Relaxed structures: MnAlGe

In MnAlGe, every Al atom was replaced by Mg, Ga, In or Sn. Each began in the structure of MnAlGe, and the atoms and the lattice relaxed within its symmetry.

MnAlGe (I4mm), relaxed in WC (GPAW):
{"group": "I4mm", "cell": {"a": 3.101, "c": 8.034}, "sites": [["Al", "2a", 0, 0, 0.666], ["Ge", "2a", 0, 0, 0.3487], ["Mn", "2a", 0, 0, 0.9997]]}

MnAlGe (I4mm), relaxed in rSCAN (VASP):
{"group": "I4mm", "cell": {"a": 3.095, "c": 7.979}, "sites": [["Al", "2a", 0, 0, 0.6658], ["Ge", "2a", 0, 0, 0.3485], ["Mn", "2a", 0, 0, 0]]}

MnAlGe (I4mm), relaxed in SCAN+rVV10 (VASP):
{"group": "I4mm", "cell": {"a": 3.073, "c": 8.007}, "sites": [["Al", "2a", 0, 0, 0.6654], ["Ge", "2a", 0, 0, 0.3494], ["Mn", "2a", 0, 0, 0.9995]]}

MnAlGe (I4mm), relaxed in vdW-DF2 (SIESTA):
{"group": "I4mm", "cell": {"a": 3.209, "c": 8.28}, "sites": [["Al", "2a", 0, 0, 0.665], ["Ge", "2a", 0, 0, 0.3479], ["Mn", "2a", 0, 0, 0.0014]]}

MnMgGe (I4mm), spin-polarized, relaxed in r2SCAN (VASP):
{"group": "I4mm", "cell": {"a": 3.29, "c": 9.354}, "sites": [["Ge", "2a", 0, 0, 0.3656], ["Mg", "2a", 0, 0, 0.6692], ["Mn", "2a", 0, 0, 0.9795]]}

MnMgGe (I4mm), spin-polarized, relaxed in PBEsol (ABINIT):
{"group": "I4mm", "cell": {"a": 3.094, "c": 9.266}, "sites": [["Ge", "2a", 0, 0, 0.3691], ["Mg", "2a", 0, 0, 0.6663], ["Mn", "2a", 0, 0, 0.9789]]}

MnMgGe (I4mm), spin-polarized, relaxed in SCAN+rVV10 (VASP):
{"group": "I4mm", "cell": {"a": 3.238, "c": 9.352}, "sites": [["Ge", "2a", 0, 0, 0.3677], ["Mg", "2a", 0, 0, 0.6682], ["Mn", "2a", 0, 0, 0.9784]]}

MnInGe (I4mm), spin-polarized, relaxed in PBEsol (ABINIT):
{"group": "I4mm", "cell": {"a": 3.218, "c": 9.495}, "sites": [["Ge", "2a", 0, 0, 0.3748], ["In", "2a", 0, 0, 0.6669], ["Mn", "2a", 0, 0, 0.9726]]}

MnInGe (I4mm), spin-polarized, relaxed in SCAN+rVV10 (VASP):
{"group": "I4mm", "cell": {"a": 3.34, "c": 9.717}, "sites": [["Ge", "2a", 0, 0, 0.3696], ["In", "2a", 0, 0, 0.666], ["Mn", "2a", 0, 0, 0.9787]]}

MnSnGe (I4mm), spin-polarized, relaxed in PBEsol (ABINIT):
{"group": "I4mm", "cell": {"a": 3.287, "c": 9.547}, "sites": [["Ge", "2a", 0, 0, 0.3722], ["Mn", "2a", 0, 0, 0.9764], ["Sn", "2a", 0, 0, 0.6657]]}

MnSnGe (I4mm), spin-polarized, relaxed in WC (GPAW):
{"group": "I4mm", "cell": {"a": 3.288, "c": 9.525}, "sites": [["Ge", "2a", 0, 0, 0.3719], ["Mn", "2a", 0, 0, 0.9768], ["Sn", "2a", 0, 0, 0.6656]]}

MnSnGe (I4mm), spin-polarized, relaxed in rSCAN (VASP):
{"group": "I4mm", "cell": {"a": 3.362, "c": 10.136}, "sites": [["Ge", "2a", 0, 0, 0.3785], ["Mn", "2a", 0, 0, 0.9701], ["Sn", "2a", 0, 0, 0.6657]]}

MnSnGe (I4mm), spin-polarized, relaxed in SCAN+rVV10 (VASP):
{"group": "I4mm", "cell": {"a": 3.33, "c": 9.981}, "sites": [["Ge", "2a", 0, 0, 0.3772], ["Mn", "2a", 0, 0, 0.9727], ["Sn", "2a", 0, 0, 0.6644]]}

MnInGe (I4mm), held on the lattice of MnAlGe, relaxed in r2SCAN (VASP):
{"group": "I4mm", "cell": {"a": 3.094, "c": 7.991}, "sites": [["Ge", "2a", 0, 0, 0.3551], ["In", "2a", 0, 0, 0.6691], ["Mn", "2a", 0, 0, 0.9901]]}

MnInGe (I4mm), held on the lattice of MnAlGe, relaxed in PBEsol (ABINIT):
{"group": "I4mm", "cell": {"a": 3.095, "c": 8.018}, "sites": [["Ge", "2a", 0, 0, 0.3551], ["In", "2a", 0, 0, 0.6692], ["Mn", "2a", 0, 0, 0.9901]]}

MnInGe (I4mm), held on the lattice of MnAlGe, relaxed in SCAN+rVV10 (VASP):
{"group": "I4mm", "cell": {"a": 3.073, "c": 8.005}, "sites": [["Ge", "2a", 0, 0, 0.3563], ["In", "2a", 0, 0, 0.6689], ["Mn", "2a", 0, 0, 0.9891]]}
